Relaxed structures from a DFT study of interstitial H in amorphous In-Ga-Zn oxide (In:Ga:Zn = 1:3:2)

They can include metastable forms and reference structures, such as a clean host or a free molecule. Learned potentials proposed many of the starting structures, and made any amorphous part.

A periodic cell (Ga36HIn12O96Zn24, charge +1), relaxed in r2SCAN:
169
Lattice="12.7676 0 0 0 12.7676 0 0 0 12.7676" pbc="T T T"
In 3.036 2.361 0.001
Ga 2.477 5.931 0.021
O 8.823 6.347 0.215
O 11.313 0.333 0.35
O 3.546 4.467 0.435
Ga 8.944 3.988 0.541
O 5.66 6.394 0.513
Ga 7.26 7.365 0.478
In 12.452 4.336 0.598
O 4.308 9.201 0.608
O 7.269 9.332 0.836
O 0.53 8.417 0.917
Zn 9.395 0.315 0.983
Ga 2.421 9.151 1.027
Ga 8.889 10.18 1.043
Ga 11.788 9.419 1.117
Ga 12.591 1.341 1.196
O 6.794 0.764 1.302
O 11.6 6.31 1.287
O 9.072 2.17 1.364
O 10.059 8.79 1.366
O 6.804 3.886 1.469
O 2.621 7.279 1.454
Zn 2.531 12.271 1.574
O 1.264 5.198 1.715
Ga 5.542 12.286 1.677
Zn 5.608 9.519 1.93
Ga 0.572 6.911 2.045
Zn 4.44 6.917 1.984
Ga 7.384 2.264 2.131
O 2.598 2.56 2.085
O 12.006 2.86 2.107
In 9.643 6.668 2.238
O 0.86 0.321 2.305
O 9.459 4.529 2.335
O 2.327 10.479 2.337
O 7.499 6.97 2.437
O 9.081 11.451 2.429
Ga 2.76 4.317 2.497
O 4.118 0.107 2.669
Zn 6.416 5.167 2.793
O 11.98 10.218 2.756
O 5.952 11.067 3.012
O 4.318 5.245 3.087
Ga 10.644 3.411 3.19
O 5.238 8.201 3.318
Zn 2.033 1.553 3.608
In 0.852 11.302 3.615
Zn 10.549 11.306 3.633
O 0.27 7.581 3.768
Zn 7.708 10.833 3.799
Zn 11.372 8.558 3.934
O 7.115 2.328 3.965
O 1.925 4.673 4.206
O 10.049 7.167 4.195
Ga 6.864 7.59 4.153
O 10.076 2.002 4.303
Ga 4.175 12.008 4.33
O 11.455 4.419 4.577
O 6.713 5.764 4.616
O 7.856 9.077 4.564
O 2.32 12.537 4.647
Zn 3.459 5.804 4.745
O 11.943 12.217 4.653
Zn 5.415 1.905 4.806
O 2.959 7.658 4.814
Ga 4.382 8.768 4.897
O 3.577 2.376 4.993
Ga 0.454 4.005 4.995
O 0.676 2.138 5.087
O 10.62 9.921 5.11
O 8.099 12.258 5.083
Ga 8.514 2.41 5.17
Ga 1.266 8.161 5.209
H 7.142 12.533 5.194
O 3.813 10.432 5.261
O 5.504 0.028 5.428
Zn 10.165 5.662 5.466
O 1.012 10.021 5.455
In 11.599 1.246 5.609
O 5.728 7.984 5.856
O 8.646 4.147 5.961
Ga 6.886 4.798 6.131
In 9.211 8.772 6.104
Zn 2.269 1.137 6.247
O 5.749 3.305 6.407
Ga 3.809 3.457 6.498
In 11.911 10.948 6.472
Ga 2.363 11.012 6.542
O 3.453 5.265 6.631
O 8.402 1.621 6.843
O 0.528 4.592 6.786
O 9.687 6.951 6.875
O 0.997 7.407 6.865
Ga 8.711 12.309 6.863
O 3.355 12.473 7.115
O 10.547 12.58 7.061
Ga 1.821 5.831 7.342
O 0.771 12.135 7.291
Ga 5.207 12.336 7.316
O 11.382 2.297 7.385
O 8.838 10.362 7.481
O 2.703 2.534 7.634
Ga 5.803 7.468 7.583
O 6.481 5.742 7.657
Zn 6.696 2.045 7.781
Zn 9.382 3.213 7.816
O 7.138 12.225 7.813
O 11.686 9.46 7.871
O 5.256 10.51 7.908
Ga 12.217 3.8 8.011
O 2.351 9.887 8.078
O 10.587 4.681 8.336
Zn 0.688 8.777 8.302
Ga 7.091 10.405 8.39
O 5.291 1.061 8.51
O 7.081 8.49 8.457
O 4.288 7.664 8.587
Zn 10.921 0.882 8.808
Ga 3.993 9.499 8.846
In 10.135 6.696 8.863
O 7.559 3.362 8.981
Zn 10.261 10.079 9.011
O 1.882 5.747 9.15
Ga 1.107 12.133 9.109
In 3.517 1.568 9.289
Ga 6.893 5.065 9.378
O 9.934 2.328 9.817
O 12.668 3.659 9.783
Zn 3.754 6.107 9.777
O 8.272 6.171 9.84
O 2.753 12.448 9.828
O 9.616 8.494 9.909
O 10.138 11.945 9.892
O 12.684 0.746 9.955
Ga 7.853 7.994 10.083
O 0.189 10.913 10.089
O 0.658 8.113 10.15
O 7.449 10.599 10.243
O 5.358 5.083 10.347
Zn 10.832 4.044 10.415
Ga 0.583 6.278 10.379
Ga 8.257 2.499 10.534
O 11.438 6.171 10.461
O 4.465 9.832 10.606
Ga 0.684 2.299 10.706
O 2.478 2.575 10.705
Ga 8.513 11.963 10.806
O 7.665 0.814 10.95
Ga 0.548 9.518 11.28
O 3.204 6.918 11.431
In 11.653 12.04 11.388
O 6.677 8.091 11.475
In 3.47 11.434 11.55
O 7.811 3.723 11.814
Zn 4.639 8.054 11.803
Zn 6.274 10.121 11.763
O 5.015 2.38 12.006
O 0.885 5.455 11.96
Zn 6.142 0.898 12.138
Zn 10.593 6.374 12.194
O 1.998 10.097 12.217
O 11.786 10.109 12.207
O 10.58 4.229 12.341
In 5.63 4.376 12.389
O 9.032 11.54 12.54
O 0.545 2.432 12.576
O 5.442 11.78 12.59
O 2.808 0.27 12.672

A periodic cell (Ga36HIn12O96Zn24, charge +1), relaxed in HSE06:
169
Lattice="12.7676 0 0 0 12.7676 0 0 0 12.7676" pbc="T T T"
Ga 2.472 5.927 0.012
O 8.84 6.41 0.198
O 11.329 0.336 0.338
O 3.536 4.463 0.42
Ga 8.979 3.922 0.539
O 5.69 6.356 0.538
Ga 7.259 7.366 0.464
In 12.455 4.341 0.592
O 4.311 9.138 0.651
O 7.285 9.328 0.813
O 0.525 8.425 0.92
Zn 9.423 0.294 1.002
Ga 2.418 9.15 1.041
Ga 8.897 10.175 1.048
Ga 11.798 9.436 1.13
Ga 12.597 1.35 1.187
O 6.764 0.773 1.314
O 11.604 6.307 1.276
O 9.059 2.143 1.372
O 2.593 7.27 1.442
O 10.078 8.808 1.384
O 6.789 3.869 1.476
Zn 2.526 12.287 1.588
O 1.255 5.193 1.707
Ga 5.544 12.274 1.69
Zn 5.643 9.502 1.93
Ga 0.569 6.911 2.035
Zn 4.427 6.948 1.957
Ga 7.371 2.262 2.137
O 2.612 2.56 2.074
O 11.992 2.864 2.085
In 9.638 6.66 2.211
O 0.85 0.332 2.308
O 9.473 4.52 2.304
O 2.301 10.486 2.333
O 7.507 6.983 2.433
O 9.097 11.438 2.438
Ga 2.759 4.32 2.475
O 4.121 0.072 2.685
Zn 6.392 5.199 2.753
O 11.995 10.223 2.769
O 5.99 11.052 2.987
O 4.297 5.267 3.065
Ga 10.655 3.423 3.19
O 5.247 8.198 3.326
Zn 2.019 1.574 3.607
In 0.851 11.312 3.622
Zn 10.562 11.285 3.648
O 0.278 7.585 3.761
Zn 7.718 10.819 3.81
Zn 11.368 8.542 3.933
O 7.119 2.319 3.97
O 1.917 4.653 4.188
O 10.05 7.149 4.157
Ga 6.87 7.585 4.152
O 10.079 2.025 4.313
Ga 4.144 12.023 4.361
O 11.459 4.428 4.569
O 6.706 5.765 4.603
O 7.863 9.061 4.589
O 2.303 12.55 4.643
Zn 3.427 5.811 4.723
O 11.943 12.221 4.671
Zn 5.418 1.901 4.814
O 2.957 7.671 4.814
Ga 4.386 8.768 4.894
O 3.575 2.366 4.997
Ga 0.45 4.008 4.995
O 0.656 2.145 5.086
O 10.636 9.905 5.128
O 8.093 12.243 5.097
Ga 8.513 2.426 5.171
Ga 1.267 8.17 5.204
H 7.143 12.523 5.199
O 3.805 10.428 5.255
O 5.5 0.022 5.431
Zn 10.163 5.679 5.456
O 1.015 10.028 5.458
In 11.589 1.25 5.604
O 5.721 7.987 5.862
O 8.63 4.156 5.962
Ga 6.871 4.805 6.118
In 9.213 8.79 6.121
Zn 2.269 1.128 6.247
O 5.735 3.316 6.402
Ga 3.796 3.456 6.488
In 11.915 10.96 6.476
O 3.423 5.255 6.612
Ga 2.361 10.994 6.557
O 8.393 1.626 6.835
O 0.517 4.592 6.785
O 9.727 6.983 6.873
O 0.996 7.412 6.856
Ga 8.708 12.315 6.867
O 3.36 12.455 7.098
O 10.541 12.583 7.061
Ga 1.805 5.832 7.339
O 0.78 12.123 7.306
Ga 5.208 12.331 7.316
O 11.379 2.294 7.375
O 8.837 10.366 7.49
O 2.71 2.523 7.63
O 6.472 5.744 7.649
Ga 5.807 7.476 7.584
Zn 6.684 2.057 7.775
Zn 9.372 3.208 7.822
O 7.138 12.225 7.813
O 11.708 9.506 7.891
O 5.262 10.514 7.923
Ga 12.205 3.796 8.003
O 2.366 9.873 8.082
O 10.581 4.679 8.329
Zn 0.692 8.776 8.309
Ga 7.096 10.413 8.401
O 5.28 1.063 8.496
O 7.08 8.497 8.46
O 4.31 7.67 8.607
Zn 10.926 0.885 8.81
In 10.113 6.68 8.861
Ga 4.004 9.501 8.854
O 7.545 3.358 8.99
Zn 10.256 10.07 9.018
O 1.87 5.762 9.144
Ga 1.109 12.139 9.118
In 3.515 1.565 9.278
Ga 6.877 5.06 9.367
O 9.921 2.331 9.804
O 12.666 3.639 9.768
Zn 3.753 6.098 9.778
O 8.252 6.168 9.821
O 2.76 12.454 9.822
O 9.602 8.476 9.897
O 10.148 11.943 9.915
O 12.689 0.746 9.957
Ga 7.84 7.987 10.083
O 0.221 10.93 10.127
O 0.65 8.123 10.166
O 7.459 10.611 10.247
Zn 10.841 4.037 10.408
O 5.359 5.063 10.352
O 11.436 6.169 10.441
Ga 0.578 6.291 10.377
Ga 8.251 2.494 10.534
O 4.459 9.853 10.614
Ga 0.691 2.299 10.704
O 2.484 2.551 10.703
Ga 8.524 11.967 10.82
O 7.668 0.811 10.957
Ga 0.562 9.523 11.301
O 3.214 6.906 11.431
In 11.667 12.041 11.389
O 6.659 8.09 11.468
In 3.46 11.451 11.548
O 7.831 3.705 11.83
Zn 4.612 8.09 11.782
Zn 6.283 10.131 11.762
O 5.021 2.384 12.019
O 0.877 5.465 11.955
Zn 6.147 0.896 12.155
Zn 10.602 6.375 12.187
O 2.03 10.083 12.219
O 11.809 10.129 12.224
O 10.591 4.225 12.335
In 5.632 4.368 12.397
O 0.542 2.44 12.568
O 9.029 11.537 12.551
O 5.424 11.771 12.604
O 2.809 0.273 12.678
In 3.049 2.358 12.763

A periodic cell (Ga36In12O96Zn24), relaxed in r2SCAN:
168
Lattice="12.7676 0 0 0 12.7676 0 0 0 12.7676" pbc="T T T"
Ga 2.456 5.93 0.027
O 8.791 6.358 0.188
O 11.281 0.37 0.335
O 3.521 4.46 0.427
Ga 8.934 3.958 0.528
O 5.639 6.386 0.514
Ga 7.23 7.373 0.452
In 12.429 4.35 0.58
O 4.277 9.185 0.658
O 7.228 9.338 0.792
O 0.481 8.45 0.967
Zn 9.391 0.263 1.056
Ga 2.383 9.156 1.067
Ga 8.84 10.193 1.075
Ga 12.562 1.362 1.184
Ga 11.729 9.456 1.167
O 6.708 0.789 1.294
O 9.032 2.151 1.331
O 11.577 6.311 1.268
O 10.006 8.777 1.338
O 6.785 3.897 1.463
O 2.579 7.278 1.455
Zn 2.445 12.254 1.567
O 1.238 5.201 1.713
Ga 5.475 12.294 1.662
Zn 5.626 9.521 1.941
Zn 4.414 6.943 1.972
Ga 7.356 2.265 2.114
O 2.566 2.561 2.075
O 11.986 2.887 2.086
Ga 0.535 6.915 2.051
In 9.613 6.683 2.207
O 0.799 0.331 2.31
O 9.447 4.534 2.311
O 7.472 7.003 2.419
O 2.243 10.482 2.369
O 9.021 11.487 2.382
Ga 2.74 4.315 2.489
O 4.035 0.089 2.637
Zn 6.399 5.2 2.772
O 11.839 10.258 2.802
O 5.895 11.086 3.007
O 4.296 5.258 3.071
Ga 10.649 3.453 3.194
O 5.211 8.206 3.319
Zn 2.001 1.545 3.596
In 0.741 11.306 3.63
O 0.233 7.573 3.779
O 7.112 2.311 3.948
Zn 11.337 8.574 3.927
Zn 10.303 11.373 3.886
Zn 7.549 11.097 3.967
Ga 6.859 7.634 4.143
O 1.915 4.666 4.202
O 9.987 7.183 4.169
O 10.109 2.042 4.295
Ga 4.102 11.991 4.301
O 11.46 4.479 4.557
O 6.719 5.79 4.598
O 7.782 9.171 4.56
O 2.263 12.536 4.641
Zn 3.442 5.807 4.732
O 11.922 12.198 4.731
Zn 5.427 1.838 4.804
O 2.924 7.654 4.803
Ga 4.35 8.763 4.897
O 3.584 2.364 4.967
Ga 0.44 4.009 4.994
O 8.747 12.156 4.96
O 0.651 2.146 5.083
Ga 8.519 2.364 5.137
Ga 1.233 8.163 5.216
O 10.673 9.835 5.208
O 3.77 10.421 5.26
Zn 10.127 5.683 5.442
O 5.447 12.743 5.363
O 0.991 10.015 5.477
In 11.581 1.228 5.635
O 8.641 4.131 5.928
O 5.694 7.975 5.854
Ga 6.887 4.789 6.096
In 9.141 8.782 6.079
Zn 2.279 1.133 6.221
O 5.754 3.293 6.379
Ga 3.82 3.449 6.465
In 11.9 10.927 6.54
O 3.451 5.257 6.617
Ga 2.338 11.006 6.557
O 8.414 1.606 6.816
O 0.526 4.594 6.785
Ga 8.754 12.285 6.766
O 9.642 6.957 6.859
O 0.995 7.402 6.877
O 3.344 12.468 7.115
Ga 5.21 12.309 7.231
O 10.585 12.58 7.162
Ga 1.825 5.826 7.34
O 0.773 12.113 7.324
O 11.35 2.331 7.374
O 8.858 10.331 7.517
O 2.717 2.53 7.61
O 6.465 5.723 7.632
Ga 5.789 7.452 7.574
O 7.137 12.182 7.649
Zn 6.71 2.006 7.742
Zn 9.376 3.215 7.775
O 5.248 10.502 7.904
Ga 12.2 3.817 8.005
O 11.712 9.451 7.966
O 2.356 9.868 8.085
O 10.567 4.693 8.338
Zn 0.709 8.764 8.335
O 7.067 8.482 8.438
Ga 7.096 10.41 8.354
O 5.308 1.02 8.47
O 4.286 7.653 8.595
Zn 10.904 0.884 8.824
In 10.116 6.713 8.843
Ga 3.998 9.495 8.847
O 7.552 3.343 8.954
Zn 10.238 10.068 9.037
O 1.876 5.754 9.149
Ga 1.089 12.138 9.136
In 3.527 1.531 9.247
Ga 6.879 5.042 9.35
O 9.928 2.327 9.825
O 12.658 3.672 9.777
Zn 3.752 6.101 9.784
O 8.251 6.155 9.817
O 2.753 12.432 9.826
O 9.583 8.478 9.936
O 10.123 11.932 9.914
O 12.672 0.756 9.951
Ga 7.819 7.974 10.068
O 0.672 8.117 10.192
O 7.409 10.627 10.21
O 0.197 10.932 10.151
O 5.35 5.061 10.331
Zn 10.812 4.051 10.399
O 11.426 6.185 10.446
Ga 0.57 6.282 10.375
Ga 8.243 2.49 10.517
O 4.443 9.826 10.617
Ga 0.68 2.304 10.688
O 2.479 2.542 10.671
Ga 8.495 11.96 10.809
O 7.628 0.809 10.91
Ga 0.523 9.519 11.324
O 3.202 6.904 11.438
O 6.636 8.08 11.45
In 11.618 12.039 11.408
In 3.443 11.433 11.557
Zn 6.272 10.127 11.745
O 7.792 3.712 11.8
Zn 4.592 8.091 11.814
O 4.991 2.378 12.003
O 0.872 5.454 11.952
Zn 6.129 0.898 12.124
Zn 10.557 6.391 12.171
O 1.991 10.086 12.244
O 11.766 10.118 12.242
O 10.558 4.239 12.321
In 5.612 4.373 12.384
O 9.008 11.525 12.522
O 0.539 2.446 12.561
O 5.405 11.777 12.577
O 2.748 0.263 12.671
In 3.009 2.352 12.755

A periodic cell (Ga36HIn12O96Zn24, net moment 1 μB), relaxed in r2SCAN:
169
Lattice="12.7676 0 0 0 12.7676 0 0 0 12.7676" pbc="T T T"
In 2.981 2.386 0.017
Ga 2.486 5.884 0.027
O 8.81 6.378 0.191
O 11.336 0.335 0.357
O 3.591 4.42 0.381
Ga 7.243 7.383 0.45
Ga 8.913 3.977 0.521
In 12.404 4.36 0.614
O 5.718 6.304 0.601
O 4.305 9.045 0.738
O 7.262 9.363 0.761
O 0.491 8.478 0.948
Zn 9.451 0.304 1.002
Ga 2.39 9.153 1.084
Ga 11.762 9.507 1.136
Ga 8.862 10.22 1.087
O 6.543 0.916 1.159
Ga 12.557 1.379 1.232
O 9.013 2.144 1.313
O 11.599 6.333 1.288
O 10.047 8.827 1.34
O 6.797 3.908 1.419
O 2.538 7.258 1.444
Zn 2.456 12.265 1.592
O 1.25 5.175 1.721
Ga 5.475 12.326 1.65
Zn 4.407 7.046 1.926
Zn 5.677 9.569 1.936
Ga 0.566 6.928 2.035
Ga 7.322 2.271 2.058
O 2.622 2.585 2.148
O 11.945 2.893 2.116
In 9.639 6.689 2.219
O 9.448 4.537 2.309
O 0.824 0.367 2.352
O 7.531 7.089 2.417
O 2.255 10.483 2.373
O 9.077 11.511 2.429
Ga 2.717 4.349 2.574
Zn 6.343 5.294 2.646
O 4.042 0.043 2.674
O 11.9 10.289 2.791
O 6.04 11.141 2.939
O 4.254 5.339 3.049
H 4.79 2.627 3.182
Ga 10.588 3.431 3.248
O 5.249 8.262 3.321
Zn 1.983 1.572 3.669
In 0.798 11.325 3.661
O 0.269 7.611 3.767
Zn 10.44 11.375 3.814
O 7.177 2.072 3.877
Zn 11.374 8.605 3.929
Zn 7.656 11.05 3.933
Ga 6.88 7.661 4.139
O 10.015 7.232 4.18
O 10.171 1.919 4.266
O 1.903 4.736 4.26
Ga 4.108 12.086 4.393
O 6.654 5.818 4.522
O 11.448 4.451 4.579
O 7.825 9.198 4.59
Zn 5.38 1.952 4.681
O 2.268 12.574 4.694
Zn 3.494 5.842 4.766
O 2.963 7.692 4.816
O 11.96 12.222 4.758
Ga 8.524 1.419 4.902
Ga 4.387 8.803 4.896
Ga 0.43 4.049 5.033
O 8.7 12.295 5.017
O 3.523 2.387 5.093
O 0.697 2.192 5.161
Ga 1.265 8.175 5.219
O 10.692 9.909 5.202
O 3.807 10.46 5.253
O 5.468 0.099 5.402
Zn 10.092 5.711 5.436
O 1.016 10.034 5.495
In 11.652 1.264 5.67
O 8.728 4.36 5.938
O 5.733 8.019 5.858
Ga 6.966 4.807 6.002
In 9.207 8.786 6.083
O 5.799 3.327 6.292
Zn 2.341 1.183 6.391
Ga 3.897 3.488 6.571
O 3.465 5.291 6.647
Ga 2.373 11.025 6.557
In 11.957 10.964 6.571
O 8.452 1.603 6.745
O 0.502 4.625 6.83
O 9.829 7.042 6.899
O 1.019 7.428 6.883
Ga 8.814 12.231 6.902
O 3.387 12.458 7.115
O 10.627 12.601 7.195
O 0.828 12.192 7.335
Ga 5.235 12.39 7.286
O 11.325 2.378 7.386
Ga 1.827 5.841 7.358
Zn 9.372 3.32 7.453
O 8.889 10.341 7.525
Zn 6.768 2.061 7.643
O 6.479 5.718 7.576
Ga 5.812 7.443 7.563
O 7.168 12.186 7.701
O 2.878 2.576 7.781
O 5.269 10.545 7.921
O 11.773 9.531 8.022
Ga 12.16 3.865 8.05
O 2.389 9.895 8.085
Zn 0.755 8.783 8.35
O 10.502 4.656 8.441
O 7.082 8.488 8.437
Ga 7.098 10.406 8.377
O 5.369 1.125 8.46
O 4.319 7.669 8.603
Zn 10.901 0.954 8.846
Ga 4.029 9.51 8.834
O 7.655 3.336 8.904
In 10.119 6.705 8.887
Zn 10.267 10.046 9.087
Ga 1.226 12.281 9.136
O 1.888 5.79 9.167
Ga 6.921 5.018 9.274
In 3.791 1.801 9.553
O 12.639 3.739 9.811
Zn 3.777 6.095 9.766
O 8.233 6.167 9.816
O 2.875 12.638 9.849
O 12.718 0.823 9.937
O 10.169 11.904 9.941
O 9.572 8.48 9.972
O 10.022 2.202 10.072
Ga 7.805 7.978 10.082
O 5.37 5.007 10.246
O 0.739 8.155 10.212
O 7.45 10.611 10.227
O 0.403 11.044 10.195
Zn 10.766 4.011 10.425
Ga 0.586 6.311 10.402
Ga 8.272 2.464 10.48
O 11.456 6.253 10.466
O 4.443 9.858 10.612
Ga 0.664 2.377 10.715
O 7.614 0.784 10.848
O 2.425 2.72 10.753
Ga 8.533 11.964 10.816
Ga 0.598 9.571 11.324
In 11.723 12.11 11.365
O 3.273 6.852 11.456
O 6.604 8.069 11.459
In 3.442 11.503 11.521
O 4.905 2.317 11.645
O 7.777 3.684 11.773
Zn 4.55 8.168 11.761
Zn 6.303 10.139 11.755
Zn 6.083 0.873 12.008
O 0.875 5.473 11.98
Zn 10.573 6.416 12.172
O 11.823 10.177 12.208
In 5.631 4.347 12.296
O 10.543 4.28 12.335
O 2.075 10.099 12.265
O 0.521 2.459 12.604
O 8.966 11.571 12.564
O 5.379 11.749 12.573
O 2.776 0.306 12.714

A periodic cell (Ga36HIn12O96Zn24, net moment 1 μB), relaxed in HSE06:
169
Lattice="12.7676 0 0 0 12.7676 0 0 0 12.7676" pbc="T T T"
Ga 2.491 5.936 0.024
O 8.851 6.505 0.181
O 11.305 0.366 0.321
Ga 9.08 3.87 0.519
O 3.472 4.419 0.492
Ga 7.25 7.408 0.468
In 12.443 4.39 0.598
O 5.722 6.324 0.59
O 4.295 9.031 0.765
O 7.243 9.388 0.816
Zn 9.407 0.276 1.028
O 0.515 8.501 1.015
Ga 2.392 9.167 1.102
Ga 8.863 10.215 1.103
O 6.782 0.766 1.21
Ga 12.543 1.391 1.156
Ga 11.771 9.51 1.168
O 11.613 6.352 1.274
O 9.061 2.144 1.38
O 10.061 8.853 1.405
O 2.534 7.243 1.459
O 6.61 3.831 1.552
Zn 2.486 12.321 1.59
Ga 5.509 12.349 1.649
O 1.211 5.156 1.789
Zn 4.428 7.071 1.935
Zn 5.659 9.584 1.97
Ga 7.339 2.263 2.072
O 11.956 2.898 2.066
Ga 0.555 6.927 2.065
O 2.786 2.538 2.234
In 9.639 6.697 2.197
O 0.82 0.404 2.304
O 9.468 4.54 2.268
O 7.517 7.066 2.433
O 2.307 10.543 2.367
H 3.601 2.063 2.485
Ga 2.78 4.428 2.512
O 9.036 11.499 2.451
O 4.106 0.236 2.638
Zn 6.388 5.289 2.726
O 11.92 10.318 2.802
O 5.887 11.17 3.031
O 4.289 5.374 3.068
Ga 10.613 3.436 3.229
O 5.254 8.278 3.355
Zn 1.748 1.55 3.676
In 0.817 11.311 3.66
O 0.26 7.608 3.795
Zn 10.439 11.386 3.812
O 7.153 2.071 3.893
Zn 11.359 8.601 3.929
Zn 7.605 11.073 3.947
O 1.956 4.678 4.236
O 9.999 7.229 4.153
Ga 6.884 7.674 4.157
O 10.164 1.957 4.281
Ga 4.169 12.06 4.301
O 11.459 4.488 4.532
O 6.684 5.847 4.585
O 7.814 9.215 4.599
O 2.312 12.595 4.62
O 11.984 12.244 4.741
Zn 3.466 5.884 4.755
O 2.956 7.729 4.805
Ga 8.521 1.447 4.917
Zn 5.481 1.896 4.862
Ga 4.389 8.823 4.929
O 3.638 2.418 4.982
Ga 0.431 4.099 5.004
O 8.687 12.322 5.016
O 0.633 2.232 5.12
Ga 1.262 8.193 5.233
O 10.683 9.919 5.189
O 3.796 10.487 5.252
O 5.492 0.015 5.401
Zn 10.082 5.727 5.43
O 1.032 10.049 5.48
In 11.622 1.263 5.674
O 5.725 8.043 5.892
O 8.732 4.374 5.972
Ga 6.98 4.832 6.061
In 9.206 8.803 6.078
Zn 2.433 1.183 6.212
O 5.808 3.355 6.354
Ga 3.883 3.527 6.461
In 11.955 10.962 6.542
O 3.459 5.313 6.629
Ga 2.387 11.033 6.583
O 8.439 1.617 6.762
O 0.504 4.651 6.803
O 9.827 7.068 6.893
O 1.036 7.437 6.891
Ga 8.815 12.228 6.895
O 3.394 12.494 7.132
O 10.626 12.6 7.179
O 0.827 12.127 7.323
Ga 5.264 12.335 7.258
O 11.34 2.373 7.387
Ga 1.832 5.849 7.365
Zn 9.389 3.321 7.471
O 8.888 10.339 7.516
O 2.785 2.59 7.592
O 6.476 5.734 7.627
Ga 5.822 7.462 7.592
Zn 6.772 2.084 7.715
O 7.179 12.171 7.702
O 5.277 10.528 7.934
Ga 12.187 3.86 8.025
O 11.775 9.532 7.983
O 2.407 9.885 8.087
O 5.362 1.08 8.434
O 10.541 4.668 8.419
Zn 0.748 8.79 8.357
Ga 7.112 10.402 8.393
O 7.091 8.493 8.475
O 4.337 7.674 8.637
Zn 10.898 0.953 8.853
In 10.123 6.705 8.871
Ga 4.034 9.508 8.863
O 7.644 3.349 8.972
Zn 10.276 10.043 9.064
Ga 1.127 12.189 9.131
In 3.573 1.562 9.195
O 1.906 5.781 9.171
Ga 6.916 5.035 9.323
O 12.686 3.709 9.781
Zn 3.807 6.081 9.783
O 8.256 6.168 9.829
O 2.789 12.495 9.827
O 12.708 0.783 9.942
O 10.149 11.91 9.931
O 9.594 8.475 9.963
O 10.03 2.233 10.065
Ga 7.833 7.974 10.106
O 0.749 8.152 10.223
O 7.446 10.636 10.236
O 0.295 10.982 10.187
O 5.409 5.032 10.345
Zn 10.817 4.028 10.39
O 11.475 6.241 10.442
Ga 0.6 6.313 10.392
Ga 8.297 2.486 10.527
O 2.49 2.578 10.592
O 4.448 9.867 10.638
Ga 0.693 2.335 10.672
Ga 8.53 11.976 10.824
O 7.632 0.806 10.881
Ga 0.589 9.559 11.342
In 11.663 12.067 11.379
O 3.297 6.859 11.46
O 6.637 8.108 11.484
In 3.44 11.496 11.544
Zn 4.585 8.163 11.778
Zn 6.306 10.161 11.758
O 7.849 3.663 11.886
O 5.013 2.407 11.995
O 0.896 5.5 11.987
Zn 6.132 0.9 12.075
Zn 10.592 6.455 12.152
O 11.827 10.157 12.243
O 10.621 4.284 12.313
O 2.063 10.105 12.276
In 5.685 4.372 12.404
In 3.023 2.403 12.616
O 0.618 2.473 12.575
O 9.005 11.541 12.557
O 5.367 11.769 12.598
O 2.786 0.335 12.693
